Relaxed structures from a DFT study of randomly placed Al atoms on Li sites in LiAl (Fd-3m); 6.2 per 100 lattice sites, or 12% of the Li sites

They can include metastable forms, forms that only their symmetry keeps from distorting, and reference structures, such as a clean host or a free molecule. Many lattices were held, and may come from another functional. Learned potentials proposed many of the starting structures, and made any amorphous part.

A periodic cell (108 Al and 84 Li atoms), relaxed in PBEsol with the lattice free:
192
Lattice="9.6282 9.6537 0.0001 -10.2661 10.2932 -5.8373 -6.8346 6.8518 11.6372" pbc="T T T"
Al -8.419 11.663 -4.371
Li -5.619 12.076 -4.403
Al -5.243 14.933 -4.399
Al -2.431 15.3 -4.441
Al -2.03 18.09 -4.38
Li 0.796 18.504 -4.392
Al -6.699 9.947 -2.96
Al -3.509 13.178 -2.987
Li -0.675 13.542 -2.965
Li -7.305 13.809 -2.952
Al -0.318 16.363 -2.993
Al -3.755 19.818 -2.957
Li -7.091 7.114 -2.929
Li -3.879 10.313 -2.95
Al -10.128 13.373 -2.929
Al -6.96 16.657 -2.936
Li -4.154 17.011 -2.917
Al -0.949 20.232 -2.924
Li -4.953 8.193 -1.454
Al -8.773 8.808 -1.548
Li -1.75 11.414 -1.481
Li -8.332 11.605 -1.509
Al -5.51 11.959 -1.498
Li 1.448 14.617 -1.471
Li -5.137 14.821 -1.506
Al -2.305 15.166 -1.498
Al -8.964 15.42 -1.46
Li -1.967 18.001 -1.506
Al -5.771 18.659 -1.451
Li -1.561 4.758 -1.439
Li 1.648 7.992 -1.43
Al -2.117 8.547 -1.448
Li 4.862 11.242 -1.431
Al 1.095 11.78 -1.442
Al 4.289 15 -1.427
Al -2.57 21.871 -1.427
Al -10.439 10.497 -0.075
Al -7.217 13.661 -0.064
Li -0.238 16.353 -0.065
Li -6.854 16.504 -0.054
Al -0.232 0.235 0.042
Al 0.177 3.044 0.036
Al 2.99 3.425 -0.007
Li 3.356 6.267 0.014
Li -3.253 6.483 0.023
Al 6.17 6.672 -0.018
Al -0.421 6.856 0.009
Li 6.588 9.489 0.01
Li -0.08 9.735 0.036
Li -6.68 9.89 -0.047
Al 2.764 10.096 0.028
Al -3.812 10.268 -0.034
Li -3.455 13.121 -0.037
Al -10.057 13.316 -0.036
Al -0.608 13.477 -0.031
Al 2.587 16.709 -0.042
Al -4.035 16.9 -0.03
Li -3.637 19.733 -0.042
Li 3.146 12.917 0.062
Al 5.967 13.311 0.056
Li -8.81 8.853 1.382
Al -8.427 11.671 1.439
Li -5.591 12.018 1.426
Al -5.218 14.878 1.428
Al -11.82 15.098 1.409
Li -2.372 15.258 1.413
Li -9.009 15.505 1.421
Al -2.01 18.11 1.42
Al -8.655 18.336 1.439
Al -5.852 18.715 1.401
Al -5.436 21.519 1.43
Li -2.64 21.926 1.422
Li -2.021 2.025 1.497
Al -1.607 4.828 1.48
Li 1.209 5.237 1.493
Al 1.557 8.088 1.499
Al -5.058 8.274 1.469
Li 4.4 8.442 1.459
Li -2.212 8.646 1.481
Al 4.794 11.265 1.518
Al -1.847 11.513 1.478
Li 1.01 11.89 1.499
Al 1.358 14.745 1.48
Al 4.191 15.088 1.49
Al -10.11 13.371 2.842
Al -13.947 13.993 2.84
Al -6.919 16.608 2.841
Al -3.734 19.793 2.837
Li -3.718 3.766 2.937
Al -3.336 6.564 2.904
Li -0.518 6.919 2.933
Al -0.146 9.8 2.937
Al -6.735 9.959 2.923
Li 2.696 10.168 2.947
Li -3.897 10.349 2.922
Li -10.517 10.544 2.882
Al -3.536 13.202 2.891
Li -0.707 13.585 2.899
Li -7.283 13.761 2.877
Al -0.338 16.443 2.88
Al -13.559 16.786 2.857
Li 2.473 16.82 2.908
Li -4.108 16.973 2.857
Li -10.748 17.192 2.871
Al -10.35 20.028 2.896
Li -7.553 20.463 2.896
Al -7.131 23.276 2.872
Al 3.088 12.996 2.959
Al -12.162 12.203 4.292
Li -11.751 15.014 4.28
Al -8.933 15.387 4.326
Li -1.98 18.06 4.348
Li -8.55 18.241 4.338
Al -5.737 18.61 4.328
Li -5.36 21.447 4.321
Al -9.217 22.107 4.338
Li -1.524 4.716 4.372
Al -5.391 5.415 4.385
Li 1.665 7.978 4.371
Li -4.947 8.202 4.375
Al -2.114 8.581 4.418
Al -8.774 8.818 4.383
Al 4.917 11.2 4.385
Li -1.772 11.438 4.402
Li -8.372 11.622 4.369
Al 1.029 11.82 4.402
Al -5.547 11.983 4.377
Li 1.415 14.65 4.39
Li -5.165 14.846 4.351
Al -2.325 15.21 4.355
Al -15.604 15.649 4.354
Al -12.373 18.845 4.368
Al -13.852 13.907 5.74
Al -3.676 3.687 5.831
Li -3.222 6.479 5.814
Al -0.409 6.861 5.824
Al -7.067 7.113 5.832
Li -0.032 9.704 5.844
Al -6.674 9.904 5.848
Al 2.772 10.096 5.801
Al -3.851 10.265 5.838
Li 3.153 12.903 5.827
Li -3.492 13.141 5.838
Li -10.104 13.334 5.792
Al -0.652 13.528 5.843
Al -7.237 13.7 5.79
Li -0.265 16.383 5.843
Li -6.861 16.55 5.787
Li -13.478 16.729 5.78
Al -4.022 16.905 5.79
Al -10.635 17.093 5.753
Li -3.679 19.773 5.758
Al -10.281 19.966 5.775
Al -0.842 20.144 5.78
Al -7.451 20.33 5.784
Li -7.069 23.158 5.757
Li -12.227 12.259 7.212
Al -11.866 15.106 7.25
Li -9.006 15.471 7.246
Al -8.633 18.3 7.249
Al -5.418 21.54 7.232
Al -5.411 5.429 7.274
Al -5.032 8.255 7.321
Li -2.208 8.654 7.329
Li -8.85 8.876 7.298
Al -1.828 11.502 7.326
Al -8.479 11.7 7.265
Li 0.981 11.886 7.315
Li -5.628 12.065 7.29
Al 1.371 14.72 7.325
Al -5.257 14.931 7.305
Li -2.415 15.307 7.273
Al -2.066 18.173 7.291
Li -5.804 18.682 7.252
Al -6.746 9.973 8.729
Li -3.913 10.366 8.741
Li -10.53 10.588 8.749
Al -3.536 13.228 8.733
Al -10.193 13.421 8.709
Al -0.712 13.596 8.745
Li -7.339 13.748 8.728
Al -0.358 16.428 8.734
Al -6.939 16.601 8.732
Li 2.49 16.796 8.738
Li -4.112 17.006 8.742
Al -3.748 19.865 8.719
Li -4.936 8.153 10.201
Al -8.757 8.796 10.229
Li -1.744 11.381 10.187
Al -5.562 11.986 10.211
Li 1.486 14.632 10.198
Al -2.367 15.251 10.213

A periodic cell (108 Al and 84 Li atoms), relaxed in PBEsol with the lattice free:
192
Lattice="0.0068 -13.3975 6.9945 -11.7438 0.1824 -6.6403 5.8617 -6.249 -13.0783" pbc="T T T"
Al -5.885 -6.271 -19.5
Li -4.375 -8.029 -17.771
Li -5.882 -5.9 -16.661
Al -2.946 -5.957 -16.56
Li -2.934 -9.721 -16.066
Al -5.886 -9.627 -16.146
Li -1.45 -7.589 -14.951
Al -4.403 -7.649 -14.91
Al -7.382 -4.758 -14.578
Li -4.434 -4.793 -14.522
Li -4.412 -11.413 -14.364
Al -1.5 -11.358 -14.403
Li -5.869 -9.257 -13.312
Li -0.008 -9.297 -13.257
Al -2.94 -9.326 -13.212
Li -5.854 -15.887 -13.106
Li -2.949 -6.486 -12.851
Al -5.909 -6.422 -12.903
Al -0.006 -6.431 -12.9
Li 2.947 -6.531 -12.821
Al -5.865 -13.055 -12.692
Al -0.036 -13.074 -12.679
Al -2.974 -13.13 -12.611
Li -7.391 -4.385 -11.743
Li -1.468 -4.367 -11.73
Al -7.318 -10.97 -11.611
Li -1.484 -10.959 -11.573
Al -4.424 -4.455 -11.648
Al 1.456 -11.073 -11.47
Al -4.412 -11.008 -11.533
Al -4.408 -17.66 -11.282
Al -7.351 -8.152 -11.225
Al 4.386 -8.155 -11.169
Al -1.476 -8.104 -11.21
Li -4.418 -8.195 -11.145
Li 1.445 -8.206 -11.132
Al -7.329 -14.764 -10.991
Al -1.462 -14.77 -10.97
Al -4.421 -14.838 -10.914
Li 1.455 -14.825 -10.904
Li -5.897 -6.079 -10.033
Al -2.965 -6.133 -9.974
Li -0.018 -6.069 -10.044
Al 2.915 -6.147 -9.963
Li -5.86 -12.628 -9.871
Al -8.832 -6.148 -9.946
Al -2.966 -12.755 -9.809
Al 2.918 -12.774 -9.761
Li -0.036 -12.665 -9.832
Al -8.846 -3.368 -9.591
Li -2.926 -3.301 -9.595
Al -5.906 -3.235 -9.626
Al -5.905 -9.811 -9.494
Al -0.046 -9.816 -9.51
Li -8.795 -9.876 -9.423
Li -2.969 -9.905 -9.424
Li 2.9 -9.908 -9.422
Al -5.909 -16.454 -9.279
Al 0.024 -16.473 -9.268
Li -2.942 -16.522 -9.206
Li 2.988 -16.534 -9.192
Li -1.495 -7.747 -8.356
Al -10.239 -1.215 -8.434
Li -7.332 -7.76 -8.337
Al -4.399 -7.81 -8.272
Al 1.445 -7.827 -8.295
Li 4.378 -7.774 -8.333
Li -1.466 -14.382 -8.165
Li -7.372 -14.333 -8.164
Al -4.393 -14.461 -8.088
Al 1.488 -14.471 -8.064
Li 4.455 -14.373 -8.144
Al -10.275 -4.971 -7.864
Al -7.304 -4.965 -7.917
Li -4.387 -4.986 -7.87
Li 1.448 -5.029 -7.889
Al -1.456 -4.922 -7.942
Al -7.336 -11.515 -7.768
Al -1.508 -11.527 -7.764
Al 4.403 -11.503 -7.795
Li -4.398 -11.629 -7.698
Li 1.423 -11.61 -7.72
Al 4.451 -18.174 -7.582
Al -1.461 -18.131 -7.592
Li 1.482 -18.224 -7.51
Al -5.891 -2.852 -6.819
Al -2.934 -2.888 -6.759
Al 0.016 -2.836 -6.806
Li -0.029 -9.465 -6.666
Li -5.867 -9.447 -6.652
Al -8.759 -2.92 -6.74
Al -8.818 -9.513 -6.574
Al -2.963 -9.5 -6.578
Al 2.915 -9.514 -6.607
Al 2.944 -16.163 -6.362
Li -5.903 -16.071 -6.437
Al -2.962 -16.142 -6.35
Li 0.003 -16.08 -6.427
Al -0.024 -6.645 -6.266
Li -8.782 -6.69 -6.197
Al -5.847 -6.652 -6.229
Li -2.936 -6.666 -6.155
Li 2.893 -6.699 -6.189
Al -5.912 -13.246 -6.059
Al -0.018 -13.223 -6.074
Li -8.834 -13.329 -6.016
Al -2.951 -13.31 -6.012
Li 2.965 -13.326 -6.028
Al -10.243 -4.645 -5.05
Li -7.307 -4.554 -5.095
Al 1.433 -4.617 -5.066
Li -1.459 -4.519 -5.1
Li -1.479 -11.126 -4.951
Al -4.412 -4.608 -5.037
Al -7.365 -11.168 -4.947
Al -4.422 -11.225 -4.893
Al 1.497 -11.207 -4.908
Al 1.487 -17.856 -4.672
Li 4.403 -17.782 -4.728
Al -7.306 -1.715 -4.702
Al -1.428 -1.724 -4.732
Al -7.317 -8.33 -4.559
Al -1.471 -8.311 -4.558
Li -4.361 -1.8 -4.645
Li -10.279 -8.371 -4.492
Li -4.405 -8.402 -4.454
Li 1.463 -8.391 -4.497
Al -7.387 -14.986 -4.352
Al -1.441 -14.917 -4.357
Li -4.446 -15.015 -4.277
Li 1.484 -15.004 -4.283
Al -8.803 -6.322 -3.351
Li -0.017 -6.256 -3.422
Li -5.874 -6.249 -3.373
Li -5.924 -12.857 -3.251
Al 0.042 -12.83 -3.263
Al -2.954 -6.341 -3.293
Al -8.804 -12.892 -3.196
Al -2.923 -12.901 -3.21
Al 2.981 -12.867 -3.233
Al -5.862 -3.402 -3.017
Al 0.035 -3.444 -2.991
Al 0.008 -10.023 -2.878
Li -2.915 -3.516 -2.946
Li -8.811 -10.101 -2.754
Li -2.969 -10.092 -2.788
Al -5.913 -10.04 -2.837
Li 2.921 -16.702 -2.586
Al 0.011 -16.646 -2.634
Li -1.432 -1.378 -1.901
Al -4.365 -1.432 -1.798
Al -10.246 -7.981 -1.658
Li -1.47 -7.974 -1.689
Li -7.355 -7.946 -1.696
Li -1.44 -14.519 -1.558
Al -4.411 -8.042 -1.585
Al 1.472 -7.983 -1.631
Al -7.385 -14.564 -1.525
Al -4.371 -14.618 -1.475
Al 1.454 -14.597 -1.486
Al -1.451 -5.127 -1.305
Al -1.443 -11.714 -1.168
Li -4.434 -5.2 -1.23
Al -10.215 -11.822 -1.055
Al -7.349 -11.771 -1.11
Li -4.394 -11.815 -1.083
Li 1.493 -11.784 -1.107
Al -2.935 -3.137 -0.092
Li 0.013 -3.012 -0.145
Li -5.906 -9.675 0.011
Li -0.001 -9.637 -0.014
Al -8.834 -9.697 0.081
Al -2.947 -9.729 0.098
Al 2.898 -16.33 0.235
Al -0.014 -6.82 0.389
Al 0.014 -13.415 0.547
Li -2.941 -6.882 0.463
Al -5.858 -13.451 0.565
Li -2.904 -13.479 0.63
Li -8.804 -13.499 0.682
Li -1.468 -4.753 1.55
Al 1.478 -11.366 1.722
Li -7.33 -11.347 1.732
Li -1.45 -11.341 1.716
Al -4.373 -11.422 1.8
Al -1.457 -8.519 2.091
Li 1.5 -15.202 2.38
Li -0.002 -6.414 3.221
Li -5.844 -13.06 3.434
Li 0.054 -13.035 3.37
Al -2.915 -13.122 3.505
Al 0.055 -10.224 3.791

A periodic cell (108 Al and 84 Li atoms), relaxed in PBEsol with the lattice free:
192
Lattice="9.1365 9.6504 -0.0974 -6.1133 9.7683 -9.9974 -6.0707 6.2833 13.0762" pbc="T T T"
Al 2.866 19.258 -9.967
Al -4.683 11.417 -8.548
Al -1.623 14.687 -8.527
Al 1.413 17.61 -8.299
Li -6.212 9.885 -6.951
Li -3.189 13.069 -6.955
Al -3.148 9.822 -6.813
Al -0.136 13.049 -6.819
Al 2.975 16.05 -6.67
Al -3.133 16 -6.603
Li -0.18 15.946 -6.548
Li 1.414 17.946 -5.408
Al -1.558 18.007 -5.368
Al -4.664 8.231 -5.188
Li -1.564 8.199 -5.207
Al -7.656 11.334 -5.15
Li -4.684 11.42 -5.187
Al -1.645 11.444 -5.194
Li 1.439 11.431 -5.196
Al 1.419 14.424 -5.031
Li 4.539 14.453 -5.046
Al -4.645 14.266 -4.864
Al -1.721 14.284 -4.868
Li -3.099 16.404 -3.771
Al -0.13 16.314 -3.706
Li 2.943 16.293 -3.721
Al -3.1 6.631 -3.572
Li -3.104 9.774 -3.578
Li -0.015 6.631 -3.535
Al -0.097 9.812 -3.529
Li 3.034 9.829 -3.537
Al 0.007 19.378 -3.54
Al -6.17 9.751 -3.442
Al 3 12.831 -3.415
Li 6.119 12.801 -3.387
Al -2.974 19.351 -3.438
Li -0.11 12.701 -3.261
Al -3.104 12.657 -3.174
Al 0.079 22.21 -3.226
Al -6.128 12.578 -3.105
Li 1.428 14.71 -2.093
Al 4.548 14.662 -2.079
Li -1.554 5.042 -1.988
Al -7.625 14.665 -1.996
Li -4.602 14.733 -2.048
Al -1.558 14.698 -2.027
Li -4.628 8.129 -1.861
Al -1.566 8.167 -1.878
Li 1.475 8.24 -1.924
Al 4.588 8.195 -1.866
Al 1.473 17.751 -1.878
Al 1.48 4.976 -1.824
Al -4.549 17.678 -1.788
Li -1.483 17.693 -1.766
Al 1.484 11.182 -1.721
Li 4.579 11.176 -1.707
Al 7.569 11.182 -1.691
Al -4.574 11.02 -1.505
Al -1.612 11.025 -1.533
Al -1.379 20.63 -1.543
Li -7.58 10.941 -1.371
Li 3.024 13.116 -0.467
Al -0.057 13.038 -0.375
Li -3.048 13.143 -0.38
Al 6.059 13.109 -0.394
Li 2.992 6.647 -0.255
Al -6.117 12.992 -0.288
Al -2.976 22.537 -0.3
Li -0.101 3.478 -0.245
Li -3.07 6.521 -0.214
Al -0.062 6.581 -0.21
Li -9.099 13.035 -0.221
Al 3.066 16.075 -0.236
Al 3.027 9.568 -0.056
Li -6.089 15.991 -0.097
Al -3.033 16.049 -0.12
Al -9.184 16.091 -0.076
Li 0.053 16.065 -0.117
Al -6.108 19.209 -0.107
Li -2.996 19.082 0.041
Al -3.064 9.402 0.133
Li -0.007 9.46 0.089
Al 6.039 9.47 0.056
Al 0.082 19.038 0.13
Li -6.056 9.317 0.199
Li 1.548 11.532 1.196
Al 4.58 11.471 1.237
Li 7.549 11.514 1.235
Al -4.546 11.438 1.299
Al -1.529 11.433 1.312
Li 1.502 5.002 1.382
Al 4.612 14.523 1.435
Al -4.556 20.911 1.364
Li -1.487 20.932 1.388
Al -1.55 4.933 1.529
Al -7.56 11.353 1.465
Al -4.555 14.394 1.53
Al -10.69 14.471 1.517
Al 1.608 14.453 1.494
Al -7.618 17.605 1.518
Li -7.593 14.405 1.574
Li -1.477 14.419 1.567
Li -4.563 17.565 1.587
Li 4.45 7.823 1.747
Al 1.477 7.892 1.684
Al -1.47 17.48 1.679
Al -4.541 7.718 1.805
Li -1.499 7.761 1.85
Li 1.698 17.367 1.824
Li 3.011 9.894 2.826
Li -3.022 9.81 2.949
Al 6.038 9.792 2.894
Al 0.035 9.852 2.953
Li -6.103 19.299 3.01
Li 0.101 19.305 3.035
Li -3.083 22.506 3.015
Al -0.04 3.287 3.136
Al -5.985 9.764 3.055
Al 3.127 12.872 3.118
Li 6.09 12.889 3.091
Al -3.038 19.287 3.069
Al -9.14 12.829 3.168
Al -3.01 12.79 3.192
Li 0.097 12.8 3.18
Li -9.127 15.937 3.197
Al -6.081 15.99 3.173
Li -6.026 12.795 3.252
Li -3.026 15.9 3.272
Al 0.088 15.853 3.316
Al 0.068 6.138 3.498
Al -2.991 6.162 3.512
Al 3.195 15.716 3.494
Al -1.413 8.193 4.648
Li 1.601 8.312 4.583
Li -7.67 17.718 4.61
Li -4.657 20.929 4.631
Li -4.491 8.212 4.651
Li 4.603 11.201 4.726
Al -4.58 17.674 4.686
Li -1.466 17.666 4.699
Al 1.633 17.693 4.682
Al -1.515 20.866 4.667
Li -7.556 11.19 4.806
Li -10.722 14.32 4.829
Al -7.61 14.385 4.817
Al -4.477 11.17 4.859
Li -1.469 11.154 4.866
Al 1.631 11.211 4.871
Al -1.466 14.292 4.906
Li -4.538 14.356 4.876
Li 1.69 14.088 5.12
Al 4.694 14.091 5.119
Li -1.483 4.394 5.203
Al -2.946 6.542 6.259
Al 0.024 6.555 6.32
Li -6.122 16.112 6.309
Al -3.017 16.06 6.348
Al 3.16 16.081 6.312
Li -3.057 19.293 6.28
Al 0.039 19.278 6.325
Li 0.108 16.02 6.356
Al -2.974 9.532 6.512
Li -6.015 9.587 6.486
Li -9.148 12.729 6.456
Al -6.055 12.748 6.468
Li 0.058 9.536 6.572
Al 0.038 12.633 6.593
Li -3.004 12.71 6.562
Al 3.252 12.447 6.8
Al -1.481 17.665 7.921
Li 1.6 17.664 7.921
Li -4.415 4.902 8.034
Li -1.481 14.438 7.999
Al 1.642 14.356 7.994
Al -4.558 14.474 7.962
Al -4.477 7.918 8.112
Al -7.586 11.151 8.099
Li -4.545 11.073 8.179
Al -1.524 11.07 8.217
Li -1.513 7.869 8.264
Li 1.559 10.954 8.36
Al -3.039 12.837 9.645
Li 3.073 16.012 9.614
Al 0.063 16.058 9.562
Li 0.025 12.775 9.673
Al -6.076 9.465 9.806
Li -3.099 9.393 9.928
Li 1.524 14.394 11.199
Li -1.557 11.184 11.324
Al -4.714 7.759 11.609
Al -3.106 9.552 12.925
Al -0.028 12.804 12.909

A periodic cell (96 Al and 96 Li atoms), relaxed in PBEsol with the lattice free:
192
Lattice="9.4942 9.5105 -0.0033 -9.4959 9.5144 -6.332 -6.3359 6.3424 12.671" pbc="T T T"
Al -7.914 11.1 -4.75
Al -4.749 14.27 -4.752
Al -1.585 17.442 -4.753
Li -7.915 7.928 -4.747
Li -4.748 11.098 -4.748
Li -1.585 14.269 -4.749
Li -6.33 6.343 -3.163
Al -3.166 6.342 -3.168
Li -9.497 9.514 -3.163
Al -6.332 9.513 -3.167
Li -3.164 9.511 -3.164
Li -6.331 12.683 -3.163
Al -3.167 12.683 -3.169
Li 0 12.682 -3.166
Al 3.163 12.684 -3.171
Li -3.167 15.854 -3.165
Al -0.004 15.855 -3.17
Al -4.749 4.759 -1.584
Li -1.583 4.756 -1.581
Al -7.915 7.93 -1.583
Li -4.749 7.927 -1.58
Al -1.583 7.928 -1.585
Li 1.582 7.926 -1.583
Al -11.081 11.101 -1.582
Li -7.915 11.098 -1.579
Al -4.749 11.099 -1.584
Li -1.584 11.097 -1.582
Al 1.582 11.099 -1.587
Li 4.746 11.099 -1.584
Al -7.915 14.271 -1.583
Li -4.75 14.269 -1.582
Al -1.585 14.27 -1.586
Li 1.579 14.269 -1.583
Al -4.751 17.441 -1.584
Li -1.587 17.441 -1.582
Al -0.001 0.001 -0.002
Al -3.167 3.172 0
Li 0.001 3.17 0.002
Al -6.334 6.343 0
Li -3.165 6.341 0.004
Al -0.001 6.341 -0.002
Li 3.166 6.34 0
Al 6.329 6.34 -0.004
Al -9.499 9.515 0.001
Li -6.332 9.512 0.004
Al -3.167 9.513 -0.001
Li 0 9.511 0.001
Al 3.163 9.512 -0.004
Li 6.329 9.512 0
Li -9.497 12.684 0.005
Al -6.333 12.684 0
Li -3.167 12.682 0.002
Al -0.003 12.683 -0.002
Li 3.163 12.683 0.001
Li -6.332 15.854 0.003
Al -3.169 15.855 -0.001
Li -0.004 15.853 0.001
Li -3.17 19.025 0.003
Li -1.585 1.586 1.586
Li -4.751 4.757 1.587
Al -1.583 4.757 1.583
Li 1.582 4.755 1.585
Al -4.75 7.928 1.583
Li -1.584 7.927 1.585
Al 1.582 7.928 1.581
Li 4.745 7.926 1.583
Li -11.083 11.101 1.588
Al -7.915 11.101 1.584
Li -4.751 11.098 1.586
Al -1.585 11.098 1.582
Li 1.58 11.097 1.584
Al 4.745 11.099 1.58
Al -11.082 14.272 1.585
Li -7.916 14.27 1.587
Al -4.75 14.27 1.583
Li -1.587 14.268 1.586
Al 1.578 14.269 1.581
Al -7.916 17.441 1.584
Li -4.752 17.44 1.587
Al -1.587 17.441 1.582
Li 1.576 17.438 1.584
Al -4.753 20.613 1.583
Li -3.166 3.171 3.171
Al -0.002 3.171 3.166
Li -6.333 6.342 3.171
Al -3.168 6.342 3.166
Li 0 6.341 3.169
Al 3.163 6.341 3.164
Li -9.498 9.514 3.171
Al -6.335 9.513 3.167
Li -3.167 9.511 3.169
Al -0.003 9.512 3.165
Li 3.164 9.511 3.168
Al 6.326 9.512 3.163
Li -12.665 12.686 3.173
Al -9.5 12.685 3.168
Li -6.332 12.683 3.171
Al -3.169 12.683 3.166
Li -0.003 12.681 3.17
Al 3.16 12.683 3.164
Li -9.498 15.854 3.172
Al -6.335 15.855 3.167
Li -3.168 15.854 3.17
Al -0.006 15.854 3.165
Li -6.335 19.025 3.171
Al -3.171 19.027 3.166
Al -1.585 7.928 4.749
Al 1.579 11.098 4.749
Al -1.587 14.269 4.75
Al -4.751 4.759 4.75
Li -1.585 4.757 4.753
Al -7.917 7.929 4.751
Li -4.752 7.927 4.753
Li 1.58 7.926 4.752
Al -11.082 11.102 4.752
Li -7.917 11.099 4.754
Al -4.751 11.098 4.75
Li -1.587 11.096 4.753
Li 4.743 11.097 4.751
Al -14.249 14.273 4.754
Li -11.083 14.27 4.756
Al -7.916 14.271 4.751
Li -4.751 14.269 4.753
Li 1.577 14.268 4.752
Al -11.083 17.441 4.752
Li -7.918 17.44 4.755
Al -4.752 17.441 4.75
Li -1.589 17.441 4.753
Al -7.919 20.612 4.751
Li -4.756 20.612 4.754
Al -3.169 3.172 6.333
Al -6.336 6.343 6.334
Li -3.168 6.341 6.337
Al -0.003 6.341 6.333
Al -9.501 9.515 6.335
Li -6.334 9.512 6.338
Al -3.17 9.512 6.334
Li -0.003 9.51 6.337
Al 3.161 9.511 6.332
Al -12.667 12.686 6.336
Li -9.499 12.684 6.338
Al -6.335 12.684 6.334
Li -3.169 12.681 6.337
Al -0.005 12.682 6.332
Li 3.161 12.682 6.335
Li -12.665 15.855 6.341
Al -9.501 15.855 6.335
Li -6.334 15.854 6.338
Al -3.171 15.855 6.333
Li -0.006 15.853 6.336
Li -9.5 19.024 6.339
Al -6.337 19.026 6.335
Li -3.171 19.026 6.337
Li -6.338 22.197 6.338
Li -4.753 4.757 7.921
Li -7.919 7.929 7.922
Al -4.752 7.928 7.918
Li -1.586 7.925 7.92
Li -11.083 11.101 7.923
Al -7.917 11.1 7.919
Li -4.753 11.097 7.921
Al -1.587 11.098 7.917
Li 1.578 11.097 7.919
Al -11.083 14.271 7.92
Li -7.918 14.269 7.922
Al -4.752 14.27 7.918
Li -1.588 14.267 7.92
Al 1.577 14.269 7.915
Al -7.919 17.441 7.918
Li -4.753 17.44 7.921
Al -1.589 17.442 7.916
Al -4.755 20.613 7.918
Li -6.335 6.342 9.506
Al -3.171 6.341 9.501
Li -9.501 9.515 9.506
Al -6.336 9.513 9.502
Li -3.168 9.51 9.505
Al -0.005 9.511 9.5
Li -6.334 12.683 9.505
Al -3.171 12.683 9.501
Li -0.005 12.681 9.504
Al 3.158 12.683 9.499
Al -6.337 15.854 9.501
Li -3.17 15.854 9.504
Al -0.008 15.855 9.499
Al -7.919 7.93 11.086
Li -4.754 7.927 11.088
Al -4.753 11.099 11.085
Li -1.588 11.096 11.087
Al -1.588 14.27 11.084
Li 1.575 14.269 11.086
Al -3.171 9.512 12.668
